Relaxed structures: Rb2VF2Cl4

In Rb2VF2Cl4, one Cl atom in 16 (site 1 of 2) was replaced by O or S. All runs used one cell of 36 atoms, in which the atoms and the lattice relaxed.

Rb2VF2Cl4 (C2/m), spin-polarized, relaxed in r2SCAN:
{"group": "C2/m", "cell": {"a": 9.108, "b": 10.055, "c": 6.726, "beta": 131.66}, "sites": [["Cl", "4h", 0, 0.2343, 0.5], ["Cl", "4i", 0.2298, 0.5, 0.0393], ["F", "4i", 0.1575, 0, 0.4306], ["Rb", "4g", 0, 0.2221, 0], ["V", "2c", 0, 0, 0.5]]}

Rb2VF2Cl4 (C2/m), spin-polarized, relaxed in PBEsol:
{"group": "C2/m", "cell": {"a": 9.048, "b": 10.004, "c": 6.669, "beta": 131.53}, "sites": [["Cl", "4h", 0, 0.2337, 0.5], ["Cl", "4i", 0.2314, 0.5, 0.0396], ["F", "4i", 0.1594, 0, 0.4315], ["Rb", "4g", 0, 0.2246, 0], ["V", "2c", 0, 0, 0.5]]}

Rb2VF2Cl4 (C2/m), spin-polarized, relaxed in HSE06:
{"group": "C2/m", "cell": {"a": 9.299, "b": 10.221, "c": 6.807, "beta": 131.32}, "sites": [["Cl", "4h", 0, 0.2299, 0.5], ["Cl", "4i", 0.2374, 0.5, 0.0487], ["F", "4i", 0.1525, 0, 0.4305], ["Rb", "4g", 0, 0.2268, 0], ["V", "2c", 0, 0, 0.5]]}

O substituting for Cl (site 1 of 2) in Rb2VF2Cl4 (C2/m), 1 in 16, spin-polarized, relaxed in r2SCAN:
36
Lattice="0.303 0 9.897 0 -10.0735 0 8.9877 5.0367 -5.0702" pbc="T T T"
F 8.479 -5.07 -2.941
V 6.734 -5.047 -2.561
Cl 6.755 -2.689 -2.557
Cl 6.709 2.675 -2.57
F 4.999 -5.027 -2.173
Cl 7.199 -5.046 -0.262
Cl 2.635 -0.063 -0.191
Rb 9.111 2.246 -0.167
Rb 4.52 -7.271 0.025
Rb 4.598 -2.79 -0.016
Rb 0.065 -7.829 0.093
Cl 6.51 -0.009 0.079
Cl 1.894 -4.933 0.176
F 4.098 -4.953 2.042
F 8.71 0.01 1.99
Cl 2.361 -7.364 2.444
V 2.361 -4.685 2.444
O 2.361 -3.097 2.444
Cl 7 -2.362 2.387
V 6.974 -0.01 2.378
Cl 6.954 2.348 2.374
F 0.624 -4.953 2.846
F 5.23 -0.033 2.758
Cl 2.827 -4.933 4.712
Cl 7.408 0.007 4.683
Rb 4.657 2.244 4.795
Rb 9.236 2.846 4.817
Rb 0.201 -7.271 4.863
Rb 4.775 -2.19 4.897
Cl 6.604 -5.03 5.031
Cl 2.087 -0.063 5.078
F 4.253 -0.05 7.025
Cl 2.512 -7.765 7.392
Cl 2.512 -2.402 7.392
V 2.512 -0.052 7.392
F 0.771 -0.05 7.759

O substituting for Cl (site 1 of 2) in Rb2VF2Cl4 (C2/m), 1 in 16, spin-polarized, relaxed in PBEsol:
36
Lattice="0.3336 0 9.8502 0 -10.0133 0 8.9177 5.0067 -5.0163" pbc="T T T"
F 8.437 -5.043 -2.908
V 6.694 -5.023 -2.524
Cl 6.718 -2.68 -2.517
Cl 6.669 2.659 -2.535
F 4.96 -4.998 -2.136
Cl 7.158 -5.021 -0.243
Cl 2.603 -0.063 -0.188
Rb 9.055 2.249 -0.133
Rb 4.492 -7.251 0.04
Rb 4.571 -2.758 -0.004
Rb 0.074 -7.758 0.104
Cl 6.469 -0.014 0.106
Cl 1.87 -4.899 0.187
F 4.088 -4.92 2.022
F 8.667 0.009 2
Cl 2.355 -7.302 2.44
V 2.355 -4.653 2.44
O 2.355 -3.059 2.44
Cl 6.958 -2.348 2.398
V 6.933 -0.016 2.387
Cl 6.909 2.327 2.38
F 5.19 -0.036 2.771
F 0.621 -4.92 2.857
Cl 2.839 -4.899 4.692
Cl 7.372 0.004 4.674
Rb 0.217 -7.251 4.84
Rb 4.635 2.255 4.776
Rb 9.176 2.816 4.795
Rb 4.784 -2.191 4.918
Cl 6.588 -5.003 5.039
Cl 2.107 -0.063 5.068
F 4.263 -0.052 7.008
Cl 2.521 -7.725 7.365
Cl 2.521 -2.387 7.365
V 2.521 -0.053 7.365
F 0.779 -0.052 7.722

O substituting for Cl (site 1 of 2) in Rb2VF2Cl4 (C2/m), 1 in 16, spin-polarized, relaxed in HSE06:
36
Lattice="0.4344 0 10.1374 0 -10.2041 0 9.1412 5.102 -5.0787" pbc="T T T"
F 8.61 -5.147 -2.941
V 6.886 -5.132 -2.531
Cl 6.923 -2.771 -2.523
Cl 6.854 2.737 -2.54
F 5.167 -5.088 -2.121
Cl 7.377 -5.128 -0.244
Cl 2.663 -0.079 -0.231
Rb 4.72 -2.801 0.017
Rb 9.317 2.301 -0.032
Rb 0.118 -7.877 0.143
Rb 4.62 -7.409 0.098
Cl 6.66 -0.026 0.229
Cl 1.921 -4.951 0.283
F 4.159 -4.985 2.082
F 8.87 0.015 2.106
Cl 2.448 -7.418 2.532
V 2.448 -4.704 2.532
O 2.448 -3.142 2.532
Cl 7.184 -2.365 2.525
V 7.151 -0.029 2.516
Cl 7.115 2.331 2.508
F 5.428 -0.045 2.926
F 0.737 -4.985 2.982
Cl 2.975 -4.951 4.781
Cl 7.63 -0.006 4.808
Rb 4.778 2.327 4.921
Rb 0.277 -7.409 4.966
Rb 9.447 2.86 4.956
Rb 5.025 -2.242 5.166
Cl 6.842 -5.108 5.314
Cl 2.234 -0.079 5.294
F 4.394 -0.068 7.232
Cl 2.665 -7.918 7.601
Cl 2.665 -2.411 7.601
V 2.665 -0.066 7.601
F 0.937 -0.068 7.969

S substituting for Cl (site 1 of 2) in Rb2VF2Cl4 (C2/m), 1 in 16, spin-polarized, relaxed in r2SCAN:
36
Lattice="0.3147 0 10.019 0 -10.0072 0 9.0303 5.0036 -5.1238" pbc="T T T"
F 8.545 -5.073 -2.983
V 6.808 -5.048 -2.59
Cl 6.858 -2.68 -2.59
Cl 6.756 2.619 -2.588
F 5.07 -4.989 -2.203
Cl 7.265 -5.037 -0.288
Cl 2.648 -0.077 -0.223
Rb 4.674 -2.814 -0.109
Rb 9.108 2.19 -0.063
Rb 4.528 -7.224 0.03
Rb 0.087 -7.787 0.095
Cl 6.517 -0.034 0.117
Cl 1.899 -4.906 0.211
F 8.712 0.015 2.031
F 4.097 -4.901 2.066
Cl 7.026 -2.384 2.417
V 6.973 -0.045 2.419
Cl 6.923 2.323 2.419
Cl 2.376 -7.311 2.476
V 2.376 -4.606 2.476
S 2.376 -2.55 2.476
F 5.237 -0.069 2.812
F 0.654 -4.901 2.886
Cl 2.852 -4.906 4.742
Cl 7.428 -0.023 4.723
Rb 9.241 2.795 4.809
Rb 0.223 -7.224 4.923
Rb 4.664 2.22 4.857
Rb 4.856 -2.208 5.038
Cl 6.668 -5.027 5.124
Cl 2.103 -0.077 5.176
F 4.274 -0.066 7.117
Cl 2.533 -7.712 7.486
Cl 2.533 -2.417 7.486
V 2.533 -0.065 7.486
F 0.791 -0.066 7.854

S substituting for Cl (site 1 of 2) in Rb2VF2Cl4 (C2/m), 1 in 16, spin-polarized, relaxed in PBEsol:
36
Lattice="0.3302 0 9.9187 0 -9.9512 0 8.9782 4.9756 -5.0569" pbc="T T T"
F 8.506 -5.043 -2.938
V 6.768 -5.021 -2.552
Cl 6.819 -2.671 -2.552
Cl 6.714 2.609 -2.55
F 5.03 -4.959 -2.167
Cl 7.221 -5.01 -0.266
Cl 2.613 -0.09 -0.207
Rb 4.653 -2.778 -0.092
Rb 9.062 2.198 -0.054
Rb 4.507 -7.214 0.041
Rb 0.093 -7.716 0.102
Cl 6.494 -0.035 0.12
Cl 1.892 -4.868 0.204
F 4.092 -4.856 2.046
F 8.685 0.017 2.021
Cl 7.001 -2.367 2.404
V 6.947 -0.046 2.405
Cl 6.896 2.305 2.406
Cl 2.368 -7.236 2.455
V 2.368 -4.57 2.455
S 2.368 -2.509 2.455
F 5.209 -0.068 2.792
F 0.645 -4.856 2.865
Cl 2.845 -4.868 4.707
Cl 7.396 -0.026 4.692
Rb 4.644 2.235 4.808
Rb 9.199 2.756 4.781
Rb 0.23 -7.214 4.869
Rb 4.846 -2.22 4.991
Cl 6.65 -5.002 5.08
Cl 2.123 -0.09 5.118
F 4.277 -0.081 7.064
Cl 2.533 -7.691 7.415
Cl 2.533 -2.413 7.415
V 2.533 -0.083 7.415
F 0.79 -0.081 7.766
